Relaxed structures from a DFT study of an O vacancy near the interface of amorphous HfO2 on monolayer MoS2

They can include metastable forms and reference structures, such as a clean host or a free molecule. Learned potentials proposed many of the starting structures, and made any amorphous part.

A periodic cell (H8Hf46Mo16O95S32), relaxed in HSE06+D3(BJ):
197
Lattice="12.6898 0 0 0 10.9897 0 0 0 19.6023" pbc="T T T"
S 7.66 1.423 1.547
S 1.334 6.91 1.55
S 7.66 6.916 1.532
S 10.853 6.902 1.527
S 12.449 9.674 1.527
S 1.327 1.422 1.564
S 4.486 1.425 1.563
S 10.852 1.432 1.578
S 2.906 4.163 1.583
S 6.073 4.163 1.551
S 9.27 4.155 1.556
S 12.44 4.157 1.562
S 4.476 6.934 1.577
S 2.921 9.678 1.551
S 6.071 9.676 1.564
S 9.261 9.692 1.555
Mo 2.906 0.509 3.105
Mo 6.079 0.51 3.097
Mo 9.248 0.518 3.092
Mo 12.435 0.495 3.096
Mo 1.325 3.247 3.116
Mo 4.5 3.253 3.103
Mo 7.667 3.257 3.08
Mo 10.852 3.262 3.111
Mo 2.911 6.001 3.105
Mo 6.082 6.004 3.08
Mo 9.252 6.003 3.065
Mo 12.436 5.998 3.083
Mo 1.333 8.746 3.075
Mo 7.661 8.746 3.069
Mo 10.861 8.742 3.051
Mo 4.496 8.759 3.104
S 1.309 1.404 4.634
S 4.497 1.421 4.642
S 7.659 1.433 4.63
S 10.833 1.414 4.642
S 2.925 4.17 4.65
S 6.092 4.181 4.621
S 9.246 4.186 4.623
S 12.434 4.186 4.643
S 1.328 6.921 4.628
S 4.509 6.921 4.632
S 7.67 6.922 4.607
S 10.831 6.919 4.591
S 9.262 9.636 4.571
S 12.438 9.636 4.598
S 2.902 9.661 4.634
S 6.093 9.664 4.636
H 9.028 10.123 6.684
H 11.298 7.298 6.994
H 9.135 3.373 7.133
O 2.5 1.866 7.186
H 6.354 5.383 7.445
O 12.168 7.404 7.39
O 11.969 10.627 7.359
O 9.2 10.774 7.367
O 12.184 2.486 7.509
Hf 10.782 1.168 7.592
O 1.636 4.651 7.641
O 6.724 6.271 7.56
O 3.637 6.618 7.56
O 4.347 9.66 7.646
O 5.351 3.85 7.74
O 9.076 2.796 7.908
O 1.91 9.653 7.994
Hf 3.141 0.309 8.222
O 5.134 1.032 8.236
Hf 3.65 4.761 8.214
Hf 1.225 2.736 8.395
O 11.067 4.933 8.361
Hf 12.644 9.182 8.449
O 7.517 8.994 8.469
Hf 0.148 5.73 8.574
Hf 6.555 2.543 8.67
Hf 3.3 8.17 8.686
Hf 5.885 10.199 8.86
O 1.322 7.417 9.09
O 7.462 0.688 9.237
Hf 7.191 7.091 9.239
O 9.091 6.384 9.398
O 10.675 8.83 9.391
Hf 9.05 10.066 9.404
O 10.466 0.695 9.476
O 1.454 1.006 9.453
O 3.075 3.204 9.53
O 7.488 4.286 9.536
Hf 9.605 4.381 9.582
O 5.267 7.988 9.604
O 0.732 4.182 10.038
O 3.599 5.597 10.081
O 12.153 6.483 10.396
O 0.457 9.627 10.391
O 5.898 2.519 10.528
O 11.106 3.181 10.592
O 8.446 8.521 10.82
O 6.047 10.36 10.845
Hf 10.188 7.337 10.907
O 3.066 8.178 10.852
O 6.54 6.186 11.039
O 8.51 2.63 11.081
Hf 0.897 7.798 11.182
Hf 1.055 0.448 11.297
Hf 10.23 1.574 11.335
Hf 2.738 4.034 11.322
O 8.834 10.931 11.31
O 10.22 5.323 11.379
Hf 4.625 6.779 11.37
Hf 7.02 1.049 11.474
Hf 6.824 4.149 11.53
Hf 12.141 4.673 11.648
Hf 4.158 10.025 11.64
O 1.443 5.595 11.949
O 1.731 2.286 12.067
O 11.63 8.193 12.096
O 11.977 0.736 12.208
O 4.811 4.478 12.158
O 5.275 8.501 12.444
O 2.257 10.338 12.391
O 4.769 0.587 12.74
Hf 8.23 9.319 12.73
O 8.153 4.704 13.035
O 9.249 7.416 12.978
O 1.489 7.965 13.044
O 6.78 2.504 13.05
O 9.796 1.722 13.32
O 3.727 6.582 13.252
O 7.257 10.959 13.284
O 12.287 3.606 13.362
O 9.945 9.825 13.491
O 2.72 4.072 13.578
O 12.18 6.175 13.68
Hf 1.739 6.12 14.006
Hf 11.038 7.976 14.025
Hf 1.299 2.633 14.121
Hf 11.131 0.359 14.157
O 5.999 6.001 14.2
Hf 8.501 3.047 14.274
Hf 5.043 7.819 14.339
Hf 5.844 0.92 14.381
Hf 4.573 4.543 14.382
Hf 8.046 6.316 14.39
O 7.185 8.351 14.395
Hf 1.621 9.5 14.356
O 12.263 9.622 14.486
O 1.696 0.574 14.607
O 3.544 9.12 14.84
O 4.71 2.534 15.039
O 9.995 6.234 15.135
Hf 11.541 4.815 15.194
O 12.427 1.764 15.328
O 0.907 4.574 15.309
O 1.329 7.579 15.378
O 7.461 1.829 15.512
O 10.165 3.303 15.455
O 7.827 4.576 15.509
O 3.344 5.755 15.512
O 5.675 10.31 15.601
O 10.145 0.564 15.82
O 9.971 8.757 15.885
O 2.239 2.62 16.073
O 5.218 7.827 16.374
O 11.982 6.532 16.471
O 7.833 6.986 16.482
O 5.273 4.516 16.558
Hf 7.041 8.944 16.571
O 1.629 9.711 16.612
Hf 1.264 0.751 16.683
Hf 3.864 9.535 16.844
Hf 11.209 2.106 17.025
Hf 4.224 2.5 17.036
Hf 10.174 7.157 17.115
O 3.324 0.564 17.247
O 11.824 4.085 17.157
O 8.056 10.549 17.167
Hf 1.213 4.003 17.277
Hf 7.187 5.099 17.315
Hf 0.815 7.747 17.252
O 12.057 0.151 17.391
Hf 3.774 5.992 17.447
Hf 10.249 10.216 17.368
Hf 7.726 1.583 17.471
O 3.029 7.933 17.791
O 5.778 1.595 17.867
O 1.619 5.934 17.863
O 11.626 8.492 17.939
O 0.548 2.225 17.988
O 3.235 4 18.031
O 7.798 3.46 18.123
O 5.615 9.529 18.114
O 9.728 1.304 18.183
O 9.155 5.686 18.209
O 8.999 8.555 18.279
H 5.791 10.419 18.446
O 5.641 6.069 18.513
H 9.528 4.905 18.622
H 5.802 6.811 19.1
H 8.896 8.416 19.221

A periodic cell (H16Hf92Mo32O191S64, charge +2), relaxed in HSE06+D3(BJ):
395
Lattice="12.6898 10.9897 0 -12.6898 10.9897 0 0 0 19.6023" pbc="T T T"
S 1.252 1.392 1.546
S -5.086 6.883 1.524
S -1.899 6.875 1.525
S 1.267 6.886 1.54
S 7.6 6.897 1.534
S -9.838 9.644 1.528
S -6.677 9.642 1.542
S -0.301 9.648 1.524
S -3.486 9.657 1.544
S -8.27 12.388 1.536
S -5.086 12.386 1.522
S -6.679 15.128 1.534
S -3.479 15.121 1.547
S 6.013 15.12 1.548
S -1.905 17.866 1.526
S 1.268 17.867 1.534
S -0.317 20.635 1.52
S -3.483 4.127 1.561
S -0.321 4.131 1.555
S 2.837 4.135 1.562
S 4.414 6.907 1.564
S 2.86 9.652 1.551
S 6.012 9.65 1.575
S 9.185 9.67 1.571
S -1.893 12.393 1.571
S 1.266 12.38 1.565
S 4.425 12.384 1.566
S 7.602 12.383 1.559
S 10.778 12.396 1.586
S -0.313 15.117 1.555
S 2.841 15.117 1.574
S 4.415 17.884 1.556
Mo -1.89 8.714 3.048
Mo -0.323 0.466 3.088
Mo -1.902 3.238 3.114
Mo 1.26 3.217 3.099
Mo -6.671 5.976 3.071
Mo -3.499 5.978 3.066
Mo -0.316 5.971 3.079
Mo 2.846 5.97 3.087
Mo 6.017 5.973 3.07
Mo -8.257 8.727 3.077
Mo -5.09 8.716 3.056
Mo 1.271 8.717 3.071
Mo 4.432 8.728 3.101
Mo 7.595 8.717 3.084
Mo -9.85 11.469 3.076
Mo -6.673 11.47 3.067
Mo -3.506 11.477 3.074
Mo -0.317 11.455 3.096
Mo 2.843 11.469 3.108
Mo 6.015 11.473 3.106
Mo 9.184 11.483 3.111
Mo -8.256 14.213 3.081
Mo -5.086 14.216 3.062
Mo -1.903 14.223 3.104
Mo 1.26 14.207 3.113
Mo 4.435 14.215 3.101
Mo 7.604 14.22 3.086
Mo -3.504 16.962 3.064
Mo -0.317 16.959 3.074
Mo 2.847 16.961 3.089
Mo -1.897 19.704 3.055
Mo 1.266 19.705 3.058
S 1.247 1.374 4.61
S 2.86 4.139 4.628
S -3.505 4.164 4.626
S -0.31 4.159 4.638
S -5.084 6.9 4.598
S -1.917 6.894 4.592
S 1.27 6.889 4.618
S 4.441 6.882 4.619
S 7.603 6.883 4.608
S -9.846 9.633 4.607
S -6.663 9.637 4.61
S -3.492 9.612 4.562
S -0.312 9.607 4.594
S 2.84 9.628 4.634
S 6.022 9.633 4.644
S 9.2 9.606 4.586
S -8.254 12.376 4.61
S -5.098 12.39 4.606
S -1.931 12.372 4.627
S 1.248 12.367 4.638
S 4.43 12.387 4.645
S 7.592 12.4 4.642
S -6.664 15.134 4.602
S -3.512 15.14 4.615
S 2.858 15.137 4.642
S 6.025 15.148 4.618
S -0.322 15.15 4.634
S -1.921 17.875 4.586
S 1.268 17.882 4.612
S 4.443 17.886 4.613
S -0.311 20.596 4.589
S 10.781 12.385 4.651
H -3.768 10.093 6.7
H 9.083 10.152 6.681
H -1.4 18.371 6.87
H -1.356 7.363 6.958
H -3.574 3.408 7.126
O -10.22 12.944 7.069
H -3.777 14.312 7.128
O 2.47 13.056 7.242
O -0.837 10.614 7.295
O 11.984 10.711 7.299
O -0.694 13.52 7.339
O -0.556 18.47 7.32
O -0.505 7.465 7.394
O -3.609 10.753 7.378
O 9.237 10.792 7.381
H 6.272 16.379 7.383
O -5.94 6.227 7.491
Hf -2.014 12.127 7.536
H -6.304 16.374 7.452
O 6.662 6.297 7.61
O 3.637 6.705 7.607
Hf 10.787 12.227 7.594
O 1.536 15.722 7.608
O 3.609 17.521 7.608
O -0.451 2.497 7.69
O 1.71 4.698 7.674
O -8.347 9.659 7.723
O 4.284 9.836 7.837
O -7.33 14.835 7.774
O 5.315 14.851 7.796
O -10.772 9.7 7.888
O -3.826 13.743 7.909
O 9.085 13.816 7.9
O 1.884 9.787 7.991
Hf -9.552 11.409 7.969
O -7.584 11.988 8.239
Hf 3.712 4.854 8.288
O -1.61 4.984 8.338
Hf 3.071 11.531 8.334
O 5.151 12.101 8.28
Hf 0.969 13.82 8.33
Hf 3.55 15.633 8.252
O -1.72 15.98 8.314
Hf -0.043 9.258 8.432
Hf -0.056 20.234 8.35
Hf 1.305 2.839 8.473
O -5.146 8.926 8.505
O 7.564 9.018 8.474
Hf 0.063 16.786 8.548
Hf 0.158 5.78 8.586
Hf 3.242 19.13 8.583
Hf 3.241 8.27 8.661
Hf -6.117 13.551 8.67
Hf 6.576 13.579 8.67
Hf 5.967 10.243 8.842
Hf -6.776 10.1 8.873
O 1.314 7.494 9.086
O 1.278 18.487 9.052
Hf -5.467 6.957 9.203
O 7.498 11.682 9.244
Hf 7.203 7.106 9.269
O -5.314 11.56 9.323
O 1.016 12.088 9.3
O -3.545 6.419 9.396
O -1.997 8.835 9.43
Hf -3.625 10.021 9.426
Hf 9.113 10.07 9.401
O -2.303 11.682 9.442
O -3.608 17.41 9.434
O -1.973 19.826 9.378
O -7.374 8.015 9.509
O 10.497 11.701 9.473
O -10.85 12.003 9.466
O 7.53 15.356 9.538
O 3.115 3.314 9.574
Hf -3.033 4.405 9.58
O 5.303 8.131 9.585
O 2.925 14.163 9.6
O -5.22 15.32 9.562
Hf -3.096 15.388 9.591
O 0.488 15.213 9.86
O 0.655 4.211 9.968
O 3.703 16.493 10.133
O 3.705 5.645 10.178
O 3.146 11.183 10.333
O 0.454 20.763 10.287
O -0.482 6.518 10.433
O 0.448 9.674 10.383
O -0.495 17.527 10.436
O -6.791 13.515 10.52
O 5.955 13.543 10.533
O -1.565 3.189 10.611
O -1.652 14.165 10.599
O -9.574 8.349 10.712
O -7.294 10.61 10.746
O 3.067 8.327 10.789
O 8.463 8.544 10.843
O 5.778 10.586 10.773
Hf -2.468 7.345 10.937
O -4.245 8.506 10.873
Hf -2.472 18.33 10.928
O -6.188 6.161 11.025
O -4.22 13.565 11.032
O 6.499 6.223 11.062
O 8.537 13.634 11.053
Hf 0.847 18.963 11.121
Hf 0.895 7.901 11.2
Hf 1.139 11.5 11.197
Hf 4.634 17.926 11.215
Hf 4.648 7.029 11.323
O -3.9 10.903 11.339
O 8.858 10.936 11.314
Hf -11.613 11.53 11.274
Hf -2.453 12.532 11.321
Hf 10.255 12.576 11.337
Hf 2.945 4.074 11.448
O -2.422 5.338 11.37
Hf -5.697 12.015 11.427
Hf 7.071 12.047 11.448
O -2.435 16.329 11.36
Hf 2.984 14.944 11.459
Hf -5.85 15.133 11.549
Hf 6.894 15.141 11.568
Hf -0.497 15.647 11.618
Hf -0.487 4.678 11.656
Hf 4.024 10.228 11.869
O 1.525 16.35 11.934
O 1.506 5.505 11.975
O 1.794 2.325 12.054
O -1.039 8.228 12.127
O 1.797 13.277 12.11
O -1.036 19.279 12.086
O -0.674 0.766 12.191
O -0.677 11.753 12.178
O 4.89 4.274 12.281
Hf -8.501 10.038 12.268
O -10.513 10.329 12.323
O 4.921 15.205 12.288
O -7.258 8.449 12.471
O 5.234 8.646 12.509
O 2.08 10.287 12.522
Hf -4.434 9.272 12.776
Hf 8.292 9.303 12.764
O 1.545 18.917 12.944
O -3.397 7.393 13.009
O 4.611 11.658 13.024
O -4.51 15.677 13.029
O 3.751 17.541 13.029
O -3.379 18.394 12.983
O -4.441 4.667 13.06
O 1.529 7.918 13.059
O -5.71 10.782 13.121
O -8.133 11.728 13.065
O -5.811 13.391 13.053
O 6.881 13.427 13.076
O 3.786 6.571 13.16
O 7.165 10.877 13.193
O -2.89 12.688 13.306
O 9.834 12.686 13.325
O -0.349 3.598 13.375
O -0.362 14.58 13.363
O -2.743 9.844 13.522
O 9.982 9.831 13.531
O -0.453 17.156 13.578
O 2.787 4.066 13.658
O -0.475 6.17 13.699
O 2.835 15.005 13.685
Hf 1.836 17.067 13.912
Hf 1.791 6.111 14.013
Hf -1.593 18.932 14.048
Hf 1.348 2.637 14.131
O -6.605 5.882 14.136
Hf -1.623 7.966 14.059
Hf -1.502 11.364 14.127
Hf 1.349 13.59 14.142
O 6.044 5.999 14.203
Hf 11.188 11.349 14.163
Hf -7.642 7.602 14.311
Hf -4.119 14.044 14.283
Hf 8.574 14.011 14.316
Hf 1.641 20.454 14.322
Hf 4.649 4.533 14.444
Hf -4.584 6.282 14.425
Hf 5.044 7.792 14.35
O -5.476 8.298 14.432
O 7.219 8.333 14.395
Hf 1.61 9.478 14.409
Hf 4.7 15.387 14.428
Hf -4.607 17.301 14.404
O -8.98 9.237 14.466
O -0.429 9.616 14.525
Hf 5.942 11.878 14.462
Hf -6.736 11.963 14.471
O -0.375 20.588 14.472
O -10.969 11.547 14.568
O 1.724 11.546 14.695
O 3.559 9.112 14.864
O -7.868 13.55 15.131
Hf -1.064 15.794 15.113
O -2.649 17.177 15.115
Hf -1.094 4.807 15.223
O -2.649 6.209 15.169
O 4.815 13.462 15.169
O -0.205 1.758 15.338
O 0.962 4.573 15.336
O -0.222 12.779 15.338
O 1.001 15.587 15.283
O 1.528 18.565 15.285
O 1.331 7.561 15.402
O -2.463 14.301 15.43
O 3.582 16.894 15.377
O -2.453 3.278 15.475
O -4.822 4.536 15.541
O 3.434 5.851 15.486
O -5.12 12.815 15.546
O -4.845 15.56 15.514
O 5.728 10.281 15.649
O 7.563 12.767 15.564
O -6.954 10.383 15.688
O 10.215 11.525 15.829
O -2.472 11.557 15.808
O -2.718 8.728 15.887
O 10.058 8.72 15.884
O 2.295 2.603 16.081
O 2.289 13.599 16.11
O -0.604 17.633 16.247
O -7.446 7.862 16.293
O 5.241 7.809 16.385
O -0.678 6.506 16.525
O -4.834 6.939 16.502
O 7.891 6.989 16.49
O -10.93 9.701 16.484
Hf -5.575 8.918 16.571
Hf 7.061 8.919 16.59
O -7.375 15.546 16.59
O 5.33 15.504 16.587
Hf -8.716 9.575 16.744
O 1.653 9.699 16.663
Hf -11.358 11.731 16.654
Hf 1.296 11.737 16.731
Hf 3.889 9.521 16.872
Hf -1.409 2.077 17.043
Hf -1.44 13.125 17.017
Hf -2.485 7.148 17.146
O -4.584 10.553 17.14
Hf 4.261 13.447 17.126
Hf -8.414 13.484 17.092
O -0.817 15.148 17.107
Hf -2.397 18.11 17.097
O -0.81 4.056 17.184
O 8.124 10.486 17.2
O -9.3 11.538 17.24
Hf 0.923 18.749 17.165
Hf 1.264 3.99 17.299
Hf 0.846 7.735 17.282
Hf -2.399 10.224 17.347
O 3.353 11.54 17.324
Hf 1.261 15.005 17.263
Hf -5.446 16.104 17.335
Hf -5.445 5.063 17.355
Hf 10.332 10.177 17.372
O 12.152 11.087 17.366
O -0.597 11.163 17.412
Hf 3.854 17.01 17.395
Hf 3.832 6.011 17.457
Hf 7.794 12.522 17.532
Hf -4.913 12.571 17.524
O 3.12 18.956 17.71
O 3.065 7.932 17.82
O 1.691 16.955 17.772
O 1.672 5.925 17.862
O -1.053 8.505 17.937
O -6.862 12.598 17.922
O 5.84 12.553 17.919
O -0.92 19.415 17.922
O 0.608 2.19 17.985
O 3.282 4.006 18.041
O 0.549 13.26 17.993
O 3.28 15.031 18.014
O -7.038 9.457 18.105
O 5.65 9.486 18.14
O 7.87 14.406 18.147
O -4.836 14.458 18.13
O -3.489 5.667 18.236
O 9.811 12.233 18.198
O -2.918 12.303 18.176
O -3.453 16.663 18.188
O 9.186 8.515 18.313
O -3.707 8.551 18.253
O -7.002 6.118 18.484
O 5.699 6.091 18.528
H -6.851 10.316 18.502
H 5.831 10.361 18.506
H -3.094 15.879 18.607
H -3.102 4.899 18.662
H 5.862 6.816 19.135
H -6.846 6.866 19.065
H -3.84 8.466 19.199
H 9.165 8.347 19.256

A periodic cell (H16Hf92Mo32O191S64, charge +1, net moment 1 μB), relaxed in HSE06+D3(BJ):
395
Lattice="12.6898 10.9897 0 -12.6898 10.9897 0 0 0 19.6023" pbc="T T T"
S -5.045 6.875 1.528
S -1.852 6.862 1.519
S 1.318 6.872 1.538
S 7.646 6.883 1.528
S -9.786 9.638 1.545
S -3.445 9.647 1.543
S -0.253 9.636 1.516
S 2.909 9.641 1.546
S -5.046 12.375 1.529
S 7.646 12.375 1.549
S -6.633 15.117 1.538
S -3.434 15.11 1.543
S -1.853 17.858 1.52
S 1.32 17.863 1.541
S -0.259 20.628 1.524
S 1.308 1.381 1.558
S -3.436 4.117 1.555
S -0.267 4.119 1.555
S 2.888 4.123 1.57
S 4.462 6.896 1.567
S -6.634 9.633 1.557
S 6.059 9.641 1.569
S 9.243 9.656 1.558
S -8.223 12.376 1.551
S -1.849 12.383 1.562
S 1.316 12.373 1.559
S 4.472 12.378 1.564
S 10.835 12.384 1.579
S -0.262 15.11 1.55
S 2.892 15.113 1.579
S 6.058 15.114 1.551
S 4.461 17.881 1.572
Mo -1.842 8.704 3.041
Mo -0.272 0.457 3.094
Mo -1.854 3.226 3.109
Mo 1.309 3.208 3.107
Mo -6.623 5.966 3.079
Mo -3.453 5.966 3.062
Mo -0.269 5.961 3.075
Mo 2.895 5.961 3.093
Mo 6.066 5.965 3.071
Mo -8.209 8.719 3.096
Mo -5.044 8.706 3.063
Mo 1.319 8.707 3.066
Mo 4.481 8.719 3.099
Mo 7.646 8.708 3.074
Mo -0.27 11.446 3.086
Mo -9.8 11.46 3.096
Mo -6.626 11.462 3.082
Mo -3.459 11.468 3.072
Mo 2.891 11.46 3.103
Mo 6.063 11.464 3.1
Mo 9.232 11.471 3.096
Mo -8.207 14.204 3.091
Mo -5.038 14.208 3.064
Mo -1.854 14.214 3.096
Mo 1.308 14.198 3.11
Mo 4.483 14.205 3.104
Mo 7.651 14.209 3.081
Mo -3.454 16.954 3.058
Mo -0.269 16.95 3.073
Mo 2.894 16.952 3.099
Mo -1.845 19.695 3.05
Mo 1.316 19.697 3.07
S 1.296 1.367 4.627
S 2.909 4.132 4.638
S -3.457 4.151 4.621
S -0.268 4.151 4.636
S -5.033 6.886 4.603
S -1.87 6.884 4.584
S 1.314 6.882 4.618
S 4.491 6.877 4.622
S 7.656 6.878 4.602
S -9.802 9.622 4.626
S -6.611 9.628 4.625
S -3.439 9.601 4.559
S -0.265 9.598 4.586
S 2.887 9.618 4.629
S 6.075 9.624 4.637
S 9.249 9.598 4.575
S -8.205 12.373 4.628
S -5.044 12.384 4.612
S -1.88 12.365 4.619
S 1.292 12.355 4.631
S 4.478 12.374 4.643
S 7.643 12.387 4.632
S 10.819 12.372 4.642
S -6.612 15.128 4.608
S -3.459 15.134 4.61
S -0.275 15.14 4.63
S 2.904 15.123 4.646
S 6.076 15.133 4.621
S -1.874 17.867 4.584
S 1.31 17.871 4.621
S 4.491 17.872 4.626
S -0.266 20.588 4.595
H -3.658 10.095 6.664
H 9.061 10.122 6.681
H -1.375 7.371 6.947
H -1.401 18.384 6.921
H -3.614 3.395 7.136
H -3.69 14.368 7.133
O -10.203 12.914 7.168
O 2.471 13.013 7.219
O -0.796 10.631 7.272
O 11.962 10.684 7.325
O -3.545 10.765 7.342
O -0.637 13.539 7.328
O -0.545 18.475 7.35
O -0.518 7.467 7.371
O 9.203 10.777 7.369
H -6.347 16.396 7.435
H 6.288 16.404 7.431
O -0.531 2.525 7.524
O -5.973 6.276 7.544
Hf -1.965 12.153 7.528
O 6.706 6.294 7.567
O 3.635 6.649 7.61
Hf 10.758 12.194 7.582
O 1.571 15.731 7.603
O 3.624 17.582 7.605
O 1.656 4.7 7.65
O -8.357 9.717 7.737
O 4.291 9.801 7.821
O -7.341 14.852 7.774
O 5.32 14.862 7.783
O -3.758 13.784 7.902
O 9.024 13.805 7.91
O -10.769 9.727 7.976
O 1.892 9.762 7.97
Hf -9.564 11.421 8.205
Hf 3.577 15.696 8.245
Hf 3.658 4.783 8.28
O -1.651 4.989 8.341
Hf 3.075 11.497 8.315
O -7.545 12.035 8.257
O 5.148 12.079 8.261
Hf 1.025 13.826 8.329
O -1.684 15.968 8.342
Hf 1.186 2.817 8.415
Hf -0.04 9.256 8.411
Hf -0.043 20.232 8.406
O -5.136 8.961 8.475
O 7.558 8.995 8.473
Hf 0.129 5.779 8.575
Hf -9.422 8.179 8.633
Hf 3.244 8.231 8.64
Hf 0.09 16.788 8.559
Hf -6.092 13.566 8.653
Hf 6.562 13.573 8.666
Hf -6.733 10.179 8.823
Hf 5.966 10.223 8.834
O 1.3 7.486 9.069
O 1.293 18.478 9.07
Hf -5.486 7.035 9.242
O -5.213 11.633 9.237
O 7.483 11.671 9.241
Hf 7.199 7.072 9.256
O 1.044 12.091 9.295
O -3.581 6.418 9.411
O -1.989 8.83 9.401
Hf -3.597 10.046 9.393
Hf 9.096 10.06 9.407
O -2.238 11.692 9.428
O -11.205 12.051 9.444
O -3.599 17.402 9.432
O -1.989 19.825 9.398
O 10.475 11.697 9.471
O 3.054 3.239 9.571
Hf -3.069 4.404 9.586
O -7.399 8.058 9.577
O 5.293 8.091 9.568
O 2.963 14.189 9.568
O -5.214 15.341 9.555
O 7.492 15.349 9.553
Hf -3.089 15.377 9.604
O 0.61 4.209 9.939
O 0.576 15.233 9.9
O 3.67 16.545 10.124
O 3.686 5.587 10.165
O 3.158 11.157 10.318
O -0.494 6.517 10.43
O 0.448 9.679 10.362
O -0.513 17.523 10.43
O 0.438 20.694 10.352
O -6.742 13.509 10.51
O 5.925 13.53 10.528
O -1.595 3.184 10.601
O -1.587 14.174 10.58
O 3.059 8.297 10.767
O -4.242 8.527 10.845
O 8.445 8.535 10.842
O -6.942 10.584 10.751
O 5.783 10.554 10.769
O 3.073 19.267 10.772
Hf -2.475 7.344 10.926
Hf -2.485 18.328 10.933
O -4.142 13.611 11.013
O 8.512 13.626 11.049
O -6.185 6.202 11.062
O 6.487 6.211 11.06
Hf 0.881 7.905 11.181
Hf 1.163 11.495 11.188
Hf 0.866 18.897 11.166
Hf 4.623 6.986 11.304
O -3.82 10.915 11.301
O 8.835 10.93 11.313
Hf -11.649 11.495 11.295
Hf -2.385 12.541 11.309
Hf 10.233 12.571 11.337
Hf 4.618 17.884 11.302
Hf 2.921 4.021 11.439
O -2.436 5.337 11.369
Hf -5.585 12.047 11.416
Hf 7.05 12.045 11.446
Hf 2.91 14.984 11.424
O -2.438 16.32 11.375
Hf -5.859 15.137 11.546
Hf -0.503 4.669 11.644
Hf 6.849 15.142 11.555
Hf -0.501 15.657 11.624
Hf -8.581 10.087 11.836
Hf 4.031 10.194 11.857
O 1.502 16.45 11.945
O 1.495 5.461 11.963
O 1.782 2.29 12.083
O -1.044 8.232 12.114
O 1.785 13.29 12.084
O -1.05 19.242 12.109
O -0.71 0.758 12.209
O -0.646 11.749 12.185
O 4.866 15.305 12.241
O 4.87 4.251 12.264
O -10.553 10.303 12.396
O -7.427 8.561 12.471
O 5.229 8.606 12.492
O 2.084 10.262 12.502
Hf -4.411 9.295 12.757
Hf 8.255 9.299 12.76
O -4.498 4.684 13.042
O -3.405 7.399 12.99
O 1.52 7.897 13.037
O -8.132 11.564 12.986
O 4.594 11.637 13.005
O -5.836 13.414 13.024
O -4.512 15.667 13.025
O -3.409 18.391 12.982
O 1.527 18.915 13.011
O 3.766 6.547 13.141
O 6.839 13.439 13.055
O 3.755 17.556 13.146
O -5.557 10.867 13.158
O 7.146 10.886 13.199
O -2.877 12.683 13.286
O 9.795 12.69 13.321
O -0.373 3.584 13.368
O -0.368 14.586 13.357
O -2.719 9.833 13.508
O 9.949 9.83 13.521
O -0.479 17.161 13.646
O 2.773 4.041 13.66
O -0.488 6.155 13.669
O 2.784 15.028 13.655
Hf 1.782 6.087 13.992
Hf -1.625 7.954 14.049
Hf 1.786 17.08 13.975
Hf -1.627 18.945 14.047
Hf 1.324 2.615 14.142
Hf -1.497 11.356 14.127
Hf 1.331 13.595 14.134
O -6.658 5.959 14.182
O 6.029 5.966 14.187
Hf 11.151 11.349 14.169
Hf -7.649 7.744 14.342
Hf 5.03 7.756 14.337
Hf -4.143 14.013 14.269
Hf 8.535 14.025 14.298
Hf 4.636 4.491 14.427
Hf -4.619 6.298 14.404
O -5.495 8.32 14.391
O 7.192 8.321 14.389
Hf 1.61 9.463 14.388
Hf -6.795 11.887 14.413
Hf 4.637 15.473 14.432
Hf -4.624 17.282 14.393
Hf 1.62 20.457 14.367
O -0.425 9.601 14.521
Hf 5.905 11.895 14.456
O -0.419 20.598 14.499
O -10.991 11.537 14.622
O 1.714 11.537 14.669
O -9.115 9.113 14.801
O 3.563 9.103 14.839
O -2.673 6.198 15.141
O -7.909 13.498 15.097
O 4.786 13.507 15.127
O -2.673 17.188 15.124
Hf -1.114 4.795 15.194
Hf -1.107 15.786 15.159
O -0.243 1.755 15.344
O 0.944 4.562 15.324
O -0.235 12.761 15.329
O 0.952 15.563 15.306
O 1.342 7.545 15.379
O -2.49 14.278 15.432
O 1.364 18.547 15.351
O -2.493 3.285 15.461
O -4.86 4.553 15.52
O 3.436 5.838 15.466
O -5.167 12.786 15.511
O 7.527 12.79 15.546
O -4.855 15.535 15.502
O 3.444 16.829 15.462
O -6.974 10.312 15.64
O 5.712 10.306 15.662
O -2.492 11.538 15.796
O 10.172 11.535 15.833
O -2.715 8.72 15.872
O 9.987 8.727 15.884
O 2.263 2.592 16.091
O 2.269 13.594 16.097
O -7.444 7.818 16.359
O 5.245 7.811 16.365
O -0.68 17.535 16.414
O -0.689 6.518 16.467
O -4.835 6.956 16.482
O 7.862 6.955 16.474
Hf -5.613 8.919 16.58
Hf 7.067 8.912 16.586
O -11.035 9.686 16.598
O 1.653 9.684 16.641
O -7.396 15.502 16.57
O 5.294 15.516 16.585
Hf -11.406 11.716 16.693
Hf 1.293 11.721 16.71
Hf -8.788 9.523 16.824
Hf 3.894 9.516 16.849
Hf -1.454 2.087 17.044
Hf -1.452 13.087 17.017
Hf -2.497 7.134 17.12
O -4.598 10.536 17.142
Hf -8.444 13.451 17.07
Hf 4.24 13.459 17.093
O -0.844 15.079 17.135
Hf -2.488 18.113 17.108
O -0.84 4.068 17.165
O 8.085 10.522 17.181
Hf 0.841 18.723 17.23
Hf 1.236 3.982 17.292
Hf -5.477 5.084 17.336
Hf 0.838 7.727 17.254
Hf -2.411 10.201 17.339
O -9.344 11.526 17.265
O 3.348 11.532 17.291
Hf 1.232 14.984 17.278
Hf -5.476 16.07 17.317
Hf 3.809 5.988 17.439
Hf 10.273 10.186 17.373
O -0.606 11.132 17.395
O 12.083 11.114 17.398
Hf 3.809 16.985 17.438
Hf 7.757 12.547 17.514
Hf -4.934 12.552 17.481
O 1.651 5.917 17.849
O 3.063 7.915 17.794
O 1.645 16.922 17.834
O 3.064 18.919 17.776
O -1.053 8.478 17.928
O -6.881 12.563 17.89
O 5.809 12.573 17.909
O -1.04 19.449 17.936
O 0.566 2.202 18.001
O 3.262 3.992 18.025
O 0.555 13.216 17.995
O 3.255 14.999 18.034
O -7.043 9.485 18.119
O 5.647 9.457 18.139
O -4.864 14.431 18.121
O 7.833 14.433 18.134
O -3.513 5.673 18.225
O -2.937 12.277 18.167
O 9.758 12.265 18.202
O -3.508 16.651 18.208
O -3.692 8.54 18.255
O 9.021 8.518 18.272
O -7.021 6.084 18.515
O 5.672 6.069 18.509
H 5.833 10.325 18.516
H -6.866 10.365 18.474
H -3.141 4.894 18.644
H -3.14 15.869 18.624
H -6.861 6.834 19.092
H 5.834 6.823 19.08
H -3.799 8.433 19.201
H 8.919 8.373 19.214
